Relaxed structures from a DFT study of interstitial H in amorphous In-Ga-Zn oxide (In:Ga:Zn = 1:1:4)

They can include metastable forms and reference structures, such as a clean host or a free molecule. Learned potentials proposed many of the starting structures, and made any amorphous part.

A periodic cell (Ga12HIn12O84Zn48, charge +1), relaxed in HSE06:
157
Lattice="12.5209 0 0 0 12.5209 0 0 0 12.5209" pbc="T T T"
Zn 11.038 11.237 0.009
O 5.935 4.496 0.175
Zn 11.933 8.102 0.185
Zn 11.212 2.095 0.268
Ga 7.413 7.669 0.287
O 8.671 9.009 0.31
Zn 7.694 10.639 0.284
O 3.058 3.644 0.417
O 5.324 1.127 0.631
In 9.906 5.309 0.616
Ga 3.668 1.913 0.747
O 5.826 8.496 0.684
O 8.444 3.826 0.89
In 2.134 9.455 1.002
O 0.403 2.694 1.132
In 1.121 0.528 1.289
O 0.821 5.45 1.276
O 8.211 6.513 1.534
In 9.263 0.049 2.02
O 10.427 1.784 2.045
O 12.429 8.599 1.95
O 1.936 11.232 2.004
O 7.464 11.349 2.044
O 10.885 11.28 1.972
Zn 6.277 0.425 2.142
In 6.667 4.852 2.08
Ga 12.45 4.185 2.231
O 2.857 1.363 2.312
O 2.932 8.069 2.288
Zn 1.32 6.935 2.416
O 10.735 4.854 2.512
Zn 8.943 2.961 2.643
In 4.953 8.364 2.617
Ga 11.371 9.785 2.852
O 7.857 1.301 2.986
Zn 8.626 7.719 2.958
O 5.438 6.333 3.096
O 5.151 3.553 3.259
Zn 3.35 11.689 3.263
O 0.419 0.652 3.448
O 6.875 8.569 3.548
O 8.06 4.431 3.647
O 9.704 9.251 3.578
Zn 7.841 10.236 3.572
O 5.011 0.281 3.663
Zn 1.849 2.099 3.74
Zn 11.416 1.792 3.825
O 0.397 3.397 3.852
Ga 4.953 2.033 4.227
Zn 4.366 5.107 4.175
Zn 9.808 5.328 4.2
O 0.617 6.573 4.159
O 4.425 10.07 4.177
O 12.363 10.096 4.38
Ga 0.576 11.759 4.641
Zn 6.67 7.081 4.779
Zn 8.273 0.982 4.895
O 9.881 2.16 4.865
O 8.85 6.98 4.863
Zn 0.381 8.276 5.015
Zn 5.641 11.421 4.997
O 7.58 11.432 5.026
O 2.374 11.695 5.098
O 3.292 2.081 5.231
Zn 7.035 4.032 5.238
In 0.485 4.882 5.329
O 6.364 2.22 5.447
O 2.811 4.912 5.357
Zn 10.013 8.735 5.422
O 5.745 5.509 5.653
Zn 3.147 9.873 5.719
O 10.947 4.955 5.815
O 12.125 0 6.016
O 1.945 8.438 6.147
Zn 3.234 0.365 6.41
Zn 9.939 3.338 6.375
Ga 2.76 3.389 6.443
Zn 2.591 6.632 6.429
O 11.44 7.978 6.36
O 5.16 0.06 6.708
O 8.244 4.428 6.694
Zn 8.412 6.347 6.702
O 0.923 3.13 6.79
O 8.217 0.667 6.894
Zn 8.155 11.18 6.886
O 6.873 7.595 6.957
O 9.949 10.305 7.041
Ga 6.483 1.315 7.068
Zn 0.398 1.309 7.334
O 0.942 5.85 7.268
Ga 5.59 6.285 7.328
Ga 11.511 11.339 7.317
In 11.323 6.252 7.527
O 4.005 7.049 7.6
O 3.545 10.413 7.666
Zn 0.814 8.442 7.873
O 0.349 10.325 7.859
O 2.195 0.723 8.026
O 6.759 10.645 8.134
O 9.81 2.792 8.241
O 3.261 3.622 8.167
Zn 9.669 0.904 8.256
O 9.399 6.773 8.28
Zn 10.185 8.77 8.423
Zn 1.934 11.265 8.446
Zn 5.008 11.484 8.418
O 11.593 0.328 8.545
O 6.448 2.405 8.516
Zn 7.938 3.689 8.452
Zn 6.907 8.728 8.541
Zn 3.759 8.685 8.638
In 1.202 4.356 8.811
O 6.134 5.399 8.848
Zn 5.062 3.767 8.966
O 11.637 4.89 9.087
O 11.8 7.845 9.109
O 2.031 8.448 9.452
O 8.663 9.078 9.625
O 8.898 12.265 9.561
Zn 8.451 6.222 9.833
O 5.37 8.576 9.799
In 2.946 1.721 9.913
Zn 7.736 10.811 9.856
O 4.334 0.036 9.973
H 7.011 1.86 10.055
In 10.49 3.544 10.103
O 1.117 2.737 10.205
O 8.515 4.307 10.271
O 1.299 11.422 10.3
Zn 12.395 0.301 10.383
Zn 5.58 6.691 10.384
Zn 11.933 6.386 10.457
Zn 0.641 9.528 10.479
O 4.419 3.072 10.63
O 1.203 5.542 10.631
Zn 2.362 7.124 10.889
O 7.268 1.686 11.002
O 10.409 1.715 11.018
Ga 8.912 0.706 11.067
O 3.974 6.109 11.193
O 7.335 6.822 11.207
Zn 9.709 8.707 11.231
Zn 2.954 11.677 11.319
Zn 5.648 0.34 11.423
O 6.504 11.064 11.352
O 11.389 9.696 11.487
Zn 5.213 9.493 11.571
Zn 7.403 3.623 11.789
Ga 4.302 4.462 11.889
O 10.611 6.895 11.86
O 11.283 4.117 12.003
O 1.246 8.3 12.041
O 2.595 0.944 12.058
In 1.08 4.035 12.113
O 3.587 10.189 12.236
O 12.203 0.263 12.333
O 9.141 12.113 12.48

A periodic cell (Ga12HIn12O84Zn48, charge -1), relaxed in r2SCAN:
157
Lattice="12.5209 0 0 0 12.5209 0 0 0 12.5209" pbc="T T T"
O 6.007 4.382 0.059
Zn 11.921 8.114 0.148
O 8.676 9.014 0.236
Zn 7.713 10.652 0.184
Zn 11.21 2.061 0.258
Ga 7.474 7.636 0.282
O 3.072 3.661 0.439
O 5.274 1.08 0.627
In 9.911 5.295 0.601
O 5.8 8.336 0.597
Ga 3.662 1.918 0.727
O 8.486 3.761 0.89
In 2.174 9.506 0.935
O 0.425 2.673 1.141
In 1.101 0.542 1.29
O 0.785 5.439 1.256
O 8.245 6.485 1.552
O 12.373 8.559 1.941
O 10.475 1.728 2.043
In 6.797 4.682 1.969
O 1.979 11.255 2.02
O 7.432 11.313 1.971
O 10.935 11.257 1.976
In 9.273 12.511 1.998
Zn 6.291 0.403 2.081
O 2.893 8.006 2.126
Ga 12.467 4.161 2.243
H 5.515 5.996 2.278
O 2.886 1.408 2.363
Zn 1.243 6.968 2.366
O 10.729 4.766 2.507
In 4.915 7.795 2.465
Zn 9.033 2.929 2.688
Ga 11.283 9.719 2.849
O 7.867 1.286 2.912
Zn 8.431 7.527 3.177
Zn 3.292 12.053 3.183
O 5.179 3.602 3.283
O 0.478 0.655 3.472
O 6.734 8.464 3.491
Zn 7.717 10.152 3.477
O 9.605 9.235 3.563
O 5.046 0.246 3.678
O 8.083 4.399 3.677
Zn 11.453 1.761 3.825
Zn 1.872 2.171 3.8
O 0.389 3.397 3.881
O 0.632 6.601 4.143
Ga 5.008 2.041 4.221
Zn 9.886 5.293 4.199
Zn 4.502 5.081 4.361
O 4.435 7.011 4.445
O 12.333 10.074 4.355
Ga 0.616 11.708 4.61
Zn 8.276 0.915 4.847
O 9.887 2.102 4.824
O 9.1 6.956 4.893
Zn 0.358 8.283 5.01
O 4.801 9.906 5.017
O 7.675 11.412 4.951
O 2.447 11.688 5.033
Zn 5.73 11.533 5.163
O 3.352 2.087 5.25
O 6.511 2.075 5.33
Zn 7.057 3.99 5.28
O 2.725 4.868 5.331
Zn 5.773 8.277 5.265
In 0.552 4.927 5.385
Zn 10.058 8.73 5.383
O 10.997 4.866 5.798
Zn 2.924 6.872 5.837
Zn 3.14 9.945 5.932
O 12.229 12.433 6.044
O 5.451 4.759 6.088
O 1.917 8.498 6.127
Zn 9.959 3.282 6.341
Zn 3.223 0.374 6.415
O 11.457 7.99 6.39
Ga 2.861 3.435 6.483
Zn 8.269 6.359 6.521
O 8.307 4.418 6.694
O 5.141 0.11 6.782
O 0.982 3.128 6.824
Zn 8.192 11.14 6.848
O 8.226 0.615 6.907
O 6.686 7.534 6.857
O 9.976 10.292 7.023
Ga 6.509 1.332 7.051
Zn 0.401 1.323 7.335
O 0.862 5.962 7.3
Ga 5.478 6.107 7.325
Ga 11.572 11.27 7.355
In 11.204 6.206 7.496
O 3.937 7.012 7.502
Zn 0.828 8.201 7.838
O 3.515 10.417 7.856
O 2.181 0.682 8.021
O 0.328 10.189 8.014
O 6.746 10.59 8.056
O 9.861 2.707 8.195
O 3.271 3.594 8.244
O 9.255 6.777 8.153
Zn 9.681 0.819 8.26
O 6.418 2.496 8.388
Zn 8.002 3.569 8.435
Zn 10.146 8.736 8.37
O 11.632 0.299 8.525
Zn 6.865 8.659 8.515
Zn 1.892 11.243 8.527
Zn 5.025 11.485 8.47
Zn 3.725 8.584 8.638
In 1.191 4.429 8.775
O 6.154 5.48 8.941
Zn 5.121 3.78 8.99
O 11.589 4.88 9.09
O 11.711 7.801 9.124
O 1.994 8.364 9.446
O 8.604 9.037 9.555
O 9.029 12.133 9.576
Zn 8.286 6.105 9.672
In 2.938 1.761 9.839
O 5.352 8.544 9.786
Zn 7.725 10.794 9.793
O 4.348 0.089 9.984
In 10.513 3.47 10.087
O 1.102 2.772 10.19
O 8.545 4.239 10.233
Zn 0.564 9.507 10.348
Zn 12.329 0.301 10.409
Zn 11.89 6.368 10.449
O 1.269 11.439 10.364
Zn 5.594 6.71 10.498
O 4.431 3.041 10.634
O 1.174 5.562 10.643
Zn 2.349 7.122 10.928
O 10.521 1.603 10.953
Ga 8.943 0.649 11.065
Zn 9.677 8.641 11.141
O 7.404 1.565 11.225
O 7.403 6.786 11.197
Zn 5.783 0.5 11.311
O 3.963 6.108 11.254
O 6.491 11.062 11.278
Zn 2.989 11.736 11.298
O 11.355 9.655 11.418
Zn 5.247 9.496 11.552
Zn 7.444 3.407 11.725
Ga 4.334 4.432 11.876
O 10.613 6.879 11.869
O 11.274 4.046 12.012
O 1.23 8.343 12.016
O 2.541 0.966 12.09
In 1.079 4.016 12.094
O 3.629 10.227 12.185
O 12.187 0.221 12.37
Zn 11.062 11.159 12.517
O 9.229 12.014 12.465

A periodic cell (Ga12HIn12O84Zn48, charge -1), relaxed in HSE06:
157
Lattice="12.5209 0 0 0 12.5209 0 0 0 12.5209" pbc="T T T"
Zn 11.061 11.161 0.011
O 6.004 4.365 0.078
Zn 11.922 8.129 0.168
O 8.662 9.003 0.216
Zn 7.723 10.651 0.193
Zn 11.218 2.068 0.255
Ga 7.469 7.624 0.268
O 3.076 3.654 0.426
O 5.266 1.075 0.632
In 9.928 5.303 0.611
O 5.801 8.327 0.593
Ga 3.661 1.916 0.727
O 8.498 3.785 0.88
In 2.262 9.521 0.912
O 0.427 2.677 1.136
In 1.11 0.544 1.277
O 0.815 5.431 1.268
O 8.243 6.487 1.544
O 10.469 1.722 2.035
In 6.808 4.687 1.963
O 12.265 8.466 1.997
O 10.903 11.234 1.987
O 1.995 11.257 1.979
O 7.437 11.317 1.972
In 9.272 12.509 1.99
Zn 6.288 0.399 2.089
O 2.907 8.021 2.116
Ga 12.479 4.163 2.238
H 5.525 5.988 2.279
O 2.874 1.409 2.357
Zn 1.231 6.987 2.373
In 4.918 7.773 2.448
O 10.749 4.782 2.501
Zn 9.018 2.915 2.658
O 7.88 1.27 2.907
Ga 11.252 9.704 2.866
Zn 8.404 7.535 3.172
Zn 3.272 12.062 3.188
O 5.18 3.6 3.29
O 0.476 0.643 3.465
O 6.71 8.473 3.478
Zn 7.703 10.161 3.484
O 9.576 9.241 3.583
O 5.034 0.257 3.676
O 8.083 4.381 3.655
Zn 11.453 1.769 3.804
Zn 1.864 2.167 3.796
O 0.39 3.404 3.876
Ga 4.999 2.045 4.228
Zn 9.883 5.276 4.195
O 0.735 6.614 4.191
O 12.332 10.074 4.342
Zn 4.486 5.078 4.366
O 4.418 7.012 4.418
Ga 0.603 11.706 4.612
Zn 8.281 0.92 4.85
O 9.902 2.084 4.837
O 9.083 6.934 4.873
Zn 0.354 8.293 5.036
O 4.795 9.916 5.04
O 7.66 11.42 4.957
O 2.434 11.689 5.03
Zn 5.718 11.544 5.165
O 3.344 2.084 5.253
O 6.505 2.07 5.327
Zn 7.059 3.98 5.268
O 2.721 4.848 5.344
Zn 5.746 8.273 5.25
In 0.555 4.927 5.386
Zn 10.036 8.693 5.378
O 11.009 4.872 5.795
Zn 2.897 6.88 5.805
Zn 3.134 9.949 5.947
O 5.477 4.793 6.066
O 12.235 12.414 6.057
O 1.904 8.511 6.159
Zn 9.973 3.282 6.341
Zn 3.222 0.374 6.414
O 11.435 7.974 6.387
Ga 2.831 3.419 6.488
Zn 8.268 6.351 6.518
O 8.315 4.408 6.674
O 5.14 0.119 6.787
O 0.968 3.117 6.827
O 6.692 7.544 6.843
Zn 8.195 11.151 6.846
O 8.223 0.622 6.914
Ga 6.51 1.333 7.045
O 9.976 10.298 7.034
Zn 0.403 1.308 7.344
O 0.854 5.932 7.308
Ga 5.474 6.131 7.305
Ga 11.569 11.262 7.366
In 11.213 6.194 7.504
O 3.942 7.043 7.458
Zn 0.827 8.207 7.87
O 3.507 10.426 7.871
O 2.187 0.688 8.026
O 0.315 10.19 8.045
O 9.262 6.757 8.143
O 6.754 10.603 8.065
O 9.871 2.709 8.199
O 3.261 3.59 8.237
Zn 9.684 0.825 8.267
O 6.418 2.506 8.368
Zn 8.013 3.558 8.414
Zn 10.15 8.72 8.354
O 11.632 0.29 8.531
Zn 6.861 8.672 8.501
Zn 1.882 11.252 8.531
Zn 5.022 11.49 8.467
Zn 3.712 8.582 8.634
In 1.182 4.424 8.784
O 6.131 5.498 8.92
Zn 5.12 3.789 8.967
O 11.588 4.863 9.095
O 11.705 7.772 9.112
O 1.996 8.358 9.476
O 8.616 9.024 9.549
O 9.03 12.15 9.587
Zn 8.277 6.1 9.665
In 2.957 1.786 9.831
O 5.351 8.543 9.771
Zn 7.752 10.787 9.787
O 4.354 0.118 9.982
In 10.5 3.475 10.094
O 1.135 2.786 10.195
O 8.541 4.236 10.215
Zn 12.333 0.29 10.415
Zn 0.59 9.52 10.384
O 1.278 11.442 10.375
Zn 11.882 6.351 10.451
Zn 5.58 6.712 10.48
O 4.433 3.07 10.62
O 1.171 5.554 10.651
O 10.517 1.616 10.957
Zn 2.336 7.114 10.958
Ga 8.946 0.655 11.073
Zn 9.689 8.636 11.142
O 7.413 1.569 11.239
O 7.391 6.778 11.186
Zn 5.796 0.498 11.32
O 3.966 6.113 11.278
O 6.517 11.063 11.273
Zn 3.004 11.762 11.284
O 11.365 9.653 11.434
Zn 5.277 9.499 11.536
Zn 7.45 3.415 11.723
Ga 4.34 4.436 11.882
O 10.621 6.872 11.878
O 11.276 4.055 12.009
O 2.539 0.972 12.095
In 1.088 4.019 12.099
O 1.241 8.364 12.062
O 3.661 10.248 12.148
O 12.188 0.219 12.378
O 9.232 12.021 12.469

A periodic cell (Ga12HIn12O84Zn48, charge -1), relaxed in r2SCAN:
157
Lattice="12.5209 0 0 0 12.5209 0 0 0 12.5209" pbc="T T T"
O 5.9 4.473 0.135
Zn 7.672 10.621 0.248
Zn 11.18 2.078 0.271
Ga 7.431 7.687 0.292
O 2.983 3.648 0.4
O 8.706 9.014 0.365
O 5.247 1.1 0.625
In 9.795 5.285 0.575
Zn 12.318 7.26 0.597
Ga 3.62 1.916 0.746
O 5.839 8.527 0.668
O 8.37 3.794 0.896
In 1.954 9.37 1.074
O 0.364 2.745 1.16
O 0.704 5.568 1.185
In 1.092 0.504 1.338
O 8.205 6.519 1.552
O 12.441 8.692 1.885
O 10.902 11.306 1.948
In 9.226 0.013 1.993
O 10.393 1.773 2.045
In 6.652 4.799 2.049
O 7.413 11.298 2.034
Zn 6.231 0.382 2.087
O 1.888 11.196 2.076
Ga 12.401 4.253 2.228
O 2.819 1.381 2.333
O 2.969 8.047 2.308
O 10.684 4.883 2.483
Zn 8.883 2.905 2.631
Zn 2.023 6.373 2.611
In 4.986 8.391 2.61
H 2.932 5.041 2.786
Ga 11.328 9.776 2.786
O 7.807 1.245 2.964
Zn 8.648 7.705 3.02
O 5.483 6.317 3.056
O 5.141 3.508 3.215
Zn 3.329 11.637 3.279
O 0.384 0.656 3.484
O 4.976 0.227 3.646
O 6.871 8.566 3.566
O 9.708 9.262 3.637
Zn 7.83 10.22 3.583
Zn 1.811 2.136 3.748
O 7.997 4.317 3.654
Zn 11.373 1.798 3.832
O 0.338 3.404 3.836
Zn 4.164 5.079 3.952
O 0.658 6.458 4.007
Ga 4.923 1.997 4.177
Zn 9.73 5.249 4.177
O 4.41 10.057 4.199
O 12.24 10.075 4.418
Zn 6.633 6.908 4.644
Ga 0.518 11.742 4.671
O 8.684 6.795 4.779
Zn 0.446 8.165 4.821
Zn 8.217 0.974 4.889
O 9.83 2.146 4.865
Zn 5.64 11.389 4.996
O 7.585 11.416 5.048
O 2.322 11.649 5.109
O 3.269 2.052 5.234
Zn 6.942 4.028 5.269
In 0.472 4.875 5.346
O 6.369 2.152 5.364
O 2.766 4.875 5.47
Zn 10.381 9.219 5.478
O 5.614 5.479 5.64
Zn 3.134 9.843 5.737
O 10.909 4.929 5.79
O 12.056 0.015 6.026
O 1.945 8.38 6.06
O 11.538 7.939 6.226
Zn 3.202 0.32 6.399
Zn 9.848 3.347 6.367
Ga 2.75 3.338 6.49
Zn 2.586 6.594 6.474
O 5.124 0.001 6.691
O 8.177 4.45 6.716
Zn 8.354 6.409 6.657
O 0.882 3.111 6.803
O 8.161 0.659 6.915
Zn 8.107 11.179 6.934
Ga 6.412 1.305 7.03
O 6.808 7.61 7.019
O 9.96 10.333 7.113
Zn 0.362 1.312 7.346
O 0.874 5.877 7.281
Ga 5.549 6.278 7.322
Ga 11.518 11.388 7.408
In 11.229 6.281 7.478
O 3.947 6.995 7.707
O 0.401 10.341 7.725
O 3.537 10.38 7.677
Zn 0.74 8.436 7.781
O 2.167 0.702 8.006
O 9.752 2.768 8.221
O 3.186 3.564 8.24
O 6.743 10.622 8.184
Zn 9.596 0.89 8.298
O 6.28 2.518 8.326
O 9.317 6.813 8.264
Zn 7.857 3.623 8.475
Zn 1.939 11.235 8.483
Zn 4.997 11.466 8.452
O 11.583 0.359 8.58
Zn 6.885 8.695 8.623
Zn 10.087 8.794 8.594
Zn 3.716 8.669 8.681
In 1.112 4.349 8.791
O 6.106 5.435 8.891
Zn 5.01 3.81 8.999
O 11.735 7.843 9.04
O 11.545 4.912 9.076
O 1.94 8.456 9.422
O 8.938 12.192 9.585
Zn 8.308 6.175 9.763
O 8.596 9.037 9.774
In 2.907 1.703 9.887
O 5.308 8.591 9.854
Zn 7.718 10.796 9.93
O 4.309 0.022 9.988
In 10.427 3.516 10.096
O 1.043 2.71 10.194
O 8.46 4.286 10.272
O 1.297 11.432 10.308
Zn 12.34 0.277 10.431
Zn 11.885 6.433 10.419
Zn 5.547 6.708 10.438
Zn 0.598 9.502 10.542
O 4.388 3.04 10.647
O 1.142 5.537 10.61
Zn 2.327 7.118 10.84
O 10.45 1.651 10.986
Ga 8.877 0.699 11.087
O 11.321 9.939 11.139
O 7.329 1.619 11.204
O 3.919 6.1 11.189
O 7.314 6.79 11.239
Zn 5.742 0.499 11.319
Zn 9.884 8.7 11.39
O 6.432 11.073 11.371
Zn 2.951 11.673 11.378
Zn 5.132 9.538 11.612
Zn 7.317 3.443 11.777
Ga 4.258 4.447 11.881
O 11.219 4.082 12.005
O 10.709 6.89 11.957
O 1.167 8.185 12.032
O 2.535 0.943 12.071
In 1.011 3.979 12.057
O 3.445 10.111 12.272
O 12.191 0.272 12.384
Zn 11.037 11.204 12.489
O 9.16 12.037 12.47

A periodic cell (Ga12HIn12O84Zn48, charge -1), relaxed in HSE06:
157
Lattice="12.5209 0 0 0 12.5209 0 0 0 12.5209" pbc="T T T"
O 5.896 4.457 0.148
Zn 11.188 2.083 0.266
Ga 7.441 7.682 0.272
O 8.703 9.013 0.336
Zn 7.676 10.623 0.258
O 2.984 3.644 0.384
O 5.232 1.091 0.632
In 9.812 5.291 0.581
Zn 12.324 7.278 0.606
Ga 3.613 1.915 0.744
O 5.854 8.52 0.664
O 8.38 3.819 0.884
O 0.36 2.76 1.149
In 1.972 9.377 1.082
O 0.705 5.574 1.187
In 1.099 0.503 1.337
O 8.212 6.526 1.536
O 12.448 8.713 1.891
In 9.221 0.019 1.985
O 10.384 1.773 2.034
In 6.657 4.808 2.042
O 7.421 11.303 2.037
O 10.874 11.302 1.969
Zn 6.223 0.38 2.096
O 1.896 11.203 2.062
Ga 12.405 4.26 2.219
O 2.797 1.398 2.321
O 2.988 8.058 2.306
O 10.693 4.895 2.477
Zn 8.863 2.897 2.601
Zn 2.013 6.394 2.614
In 4.999 8.37 2.586
H 2.929 5.048 2.769
Ga 11.326 9.778 2.795
O 7.813 1.237 2.957
O 5.493 6.312 3.042
Zn 8.636 7.703 3.022
O 5.149 3.503 3.227
Zn 3.323 11.609 3.3
O 0.378 0.651 3.484
O 4.961 0.236 3.645
O 7.993 4.308 3.633
O 6.858 8.569 3.56
O 9.707 9.255 3.637
Zn 7.829 10.218 3.583
Zn 1.801 2.134 3.749
Zn 11.369 1.812 3.807
O 0.334 3.413 3.827
Zn 4.164 5.07 3.934
O 0.661 6.459 4.023
Ga 4.915 1.998 4.187
Zn 9.727 5.236 4.173
O 4.404 10.059 4.214
O 12.227 10.083 4.427
Zn 6.628 6.913 4.641
Ga 0.511 11.748 4.679
O 8.668 6.776 4.764
Zn 8.22 0.982 4.888
O 9.84 2.133 4.873
Zn 0.433 8.155 4.858
Zn 5.631 11.4 4.998
O 7.575 11.414 5.045
O 2.309 11.649 5.12
O 3.263 2.058 5.239
Zn 6.937 4.027 5.252
In 0.467 4.871 5.341
O 6.366 2.147 5.362
O 2.753 4.875 5.457
Zn 10.393 9.239 5.475
O 5.621 5.486 5.636
O 10.915 4.929 5.792
Zn 3.129 9.839 5.75
O 12.068 0.009 6.045
O 1.933 8.381 6.08
O 11.51 7.932 6.238
Zn 3.197 0.328 6.403
Zn 9.856 3.343 6.367
Ga 2.733 3.349 6.484
Zn 2.577 6.586 6.477
Zn 8.356 6.392 6.648
O 5.12 0.011 6.697
O 8.177 4.434 6.7
O 0.877 3.107 6.8
O 8.157 0.659 6.917
Zn 8.102 11.186 6.927
Ga 6.413 1.307 7.023
O 6.821 7.604 7.019
O 9.964 10.346 7.106
O 0.87 5.856 7.278
Ga 5.553 6.286 7.312
Zn 0.369 1.309 7.363
Ga 11.521 11.386 7.417
In 11.239 6.266 7.483
O 3.957 7.017 7.672
O 3.535 10.385 7.687
Zn 0.739 8.436 7.808
O 0.39 10.338 7.759
O 2.174 0.708 8.021
O 9.76 2.765 8.226
O 3.177 3.59 8.222
O 6.746 10.629 8.186
Zn 9.596 0.89 8.305
O 6.28 2.516 8.316
O 9.328 6.788 8.25
Zn 7.865 3.606 8.458
Zn 1.936 11.24 8.488
Zn 4.995 11.471 8.452
O 11.583 0.346 8.592
Zn 6.876 8.705 8.614
Zn 10.085 8.768 8.558
Zn 3.708 8.665 8.678
In 1.118 4.349 8.796
O 6.088 5.441 8.878
Zn 5.003 3.804 8.979
O 11.728 7.82 9.039
O 11.553 4.893 9.074
O 1.943 8.442 9.436
O 8.929 12.209 9.597
Zn 8.3 6.163 9.749
O 5.304 8.592 9.85
O 8.61 9.031 9.752
In 2.913 1.706 9.905
Zn 7.735 10.79 9.922
O 4.309 0.031 9.995
In 10.422 3.517 10.096
O 1.079 2.734 10.198
O 8.461 4.28 10.253
O 1.311 11.418 10.32
Zn 12.338 0.222 10.441
Zn 11.877 6.411 10.421
Zn 5.538 6.709 10.427
O 4.381 3.053 10.633
O 1.14 5.533 10.614
Zn 0.612 9.5 10.564
Zn 2.323 7.108 10.862
O 10.438 1.665 10.995
Ga 8.875 0.706 11.097
O 7.331 1.619 11.226
O 3.924 6.099 11.207
O 7.31 6.792 11.222
O 11.335 9.948 11.16
Zn 5.75 0.493 11.332
Zn 9.896 8.706 11.376
O 6.448 11.068 11.368
Zn 2.963 11.675 11.382
Zn 5.14 9.542 11.615
Zn 7.326 3.451 11.774
Ga 4.263 4.443 11.88
O 11.217 4.096 11.992
O 10.718 6.889 11.967
O 2.533 0.942 12.071
In 1.016 3.986 12.056
O 1.184 8.196 12.055
O 3.455 10.117 12.284
O 12.196 0.269 12.396
Zn 11.032 11.205 12.515
O 9.161 12.046 12.476
